Relaxed crystal structures

HgIn2Se4 (I-4), relaxed in PBE:
{"group": "I-4", "cell": {"a": 6.015, "c": 11.806}, "sites": [["Hg", "2a", 0, 0, 0], ["In", "2b", 0, 0, 0.5], ["In", "2c", 0, 0.5, 0.25], ["Se", "8g", 0.2261, 0.2628, 0.6372]]}

CdAl2S4 (I-4), relaxed in PBE:
{"group": "I-4", "cell": {"a": 5.637, "c": 10.262}, "sites": [["Cd", "2a", 0, 0, 0], ["Al", "2b", 0, 0, 0.5], ["Al", "2c", 0, 0.5, 0.25], ["S", "8g", 0.2364, 0.22, 0.6338]]}

CdGa2S4 (I-4), relaxed in PBE:
{"group": "I-4", "cell": {"a": 5.646, "c": 10.36}, "sites": [["Cd", "2a", 0, 0, 0], ["Ga", "2b", 0, 0, 0.5], ["Ga", "2c", 0, 0.5, 0.25], ["S", "8g", 0.2337, 0.2279, 0.6351]]}

MgAl2S4 (I-4), relaxed in PBE:
{"group": "I-4", "cell": {"a": 5.568, "c": 10.215}, "sites": [["Mg", "2a", 0, 0, 0], ["Al", "2b", 0, 0, 0.5], ["Al", "2c", 0, 0.5, 0.25], ["S", "8g", 0.2421, 0.2274, 0.6305]]}

CaAl2S4 (I-4), relaxed in PBE:
{"group": "I-4", "cell": {"a": 6.283, "c": 8.45}, "sites": [["Ca", "2a", 0, 0, 0], ["Al", "2b", 0, 0, 0.5], ["Al", "2c", 0, 0.5, 0.25], ["S", "8g", 0.2328, 0.1964, 0.6443]]}

SrAl2S4 (I-4), relaxed in PBE:
{"group": "I-4", "cell": {"a": 6.525, "c": 8.179}, "sites": [["Sr", "2a", 0, 0, 0], ["Al", "2b", 0, 0, 0.5], ["Al", "2c", 0, 0.5, 0.25], ["S", "8g", 0.2281, 0.1806, 0.6519]]}

NaAlSiS4 (I-4), relaxed in PBE:
{"group": "I-4", "cell": {"a": 6.132, "c": 8.696}, "sites": [["Na", "2a", 0, 0, 0], ["Si", "2b", 0, 0, 0.5], ["Al", "2c", 0, 0.5, 0.25], ["S", "8g", 0.2229, 0.1885, 0.6368]]}

KAlSiS4 (I-4), relaxed in PBE:
{"group": "I-4", "cell": {"a": 6.545, "c": 8.419}, "sites": [["K", "2a", 0, 0, 0], ["Si", "2b", 0, 0, 0.5], ["Al", "2c", 0, 0.5, 0.25], ["S", "8g", 0.2223, 0.1605, 0.6414]]}

CaBeSiS4 (I-4), relaxed in PBE:
{"group": "I-4", "cell": {"a": 6.11, "c": 7.957}, "sites": [["Ca", "2a", 0, 0, 0], ["Si", "2b", 0, 0, 0.5], ["Be", "2c", 0, 0.5, 0.25], ["S", "8g", 0.2294, 0.1769, 0.6521]]}

ZnGa2S4 (I-4), relaxed in PBE:
{"group": "I-4", "cell": {"a": 5.37, "c": 10.507}, "sites": [["Zn", "2a", 0, 0, 0], ["Ga", "2b", 0, 0, 0.5], ["Ga", "2c", 0, 0.5, 0.25], ["S", "8g", 0.241, 0.2507, 0.6301]]}
